Relaxed structures from a DFT study of gaseous IrF(CO)2; name: dicarbonylfluoroiridium

They can include metastable forms and fragments. An ion may have rearranged or come apart. Learned potentials proposed many of the starting structures.

The neutral form of IrF(CO)2 (2 C, 1 F, 1 Ir and 2 O atoms, singlet), relaxed in ωB97X-D3(BJ):
6
pbc="F F F"
Ir 0.284 -0.51 -0.658
F 0.885 -1.649 -2.054
C 0.176 1.254 -0.236
O 0.133 2.373 -0.019
C -0.494 -0.66 0.973
O -0.984 -0.808 1.994

The cation of IrF(CO)2 (2 C, 1 F, 1 Ir and 2 O atoms, charge +1, doublet), relaxed in ωB97X-D3(BJ):
6
pbc="F F F"
Ir 0.328 -0.378 -0.761
F 0.658 -1.902 -1.785
C 0.263 1.476 -0.21
O 0.254 2.564 0.059
C -0.502 -0.744 0.865
O -1.001 -1.015 1.832

The anion of IrF(CO)2 (2 C, 1 F, 1 Ir and 2 O atoms, charge -1, doublet), relaxed in ωB97X-D3(BJ):
6
pbc="F F F"
Ir -0.013 -0.472 0.683
F -0.57 -2.028 1.827
C 0.922 1.056 0.412
O 1.487 2.044 0.152
C -0.749 -0.425 -0.992
O -1.076 -0.174 -2.082
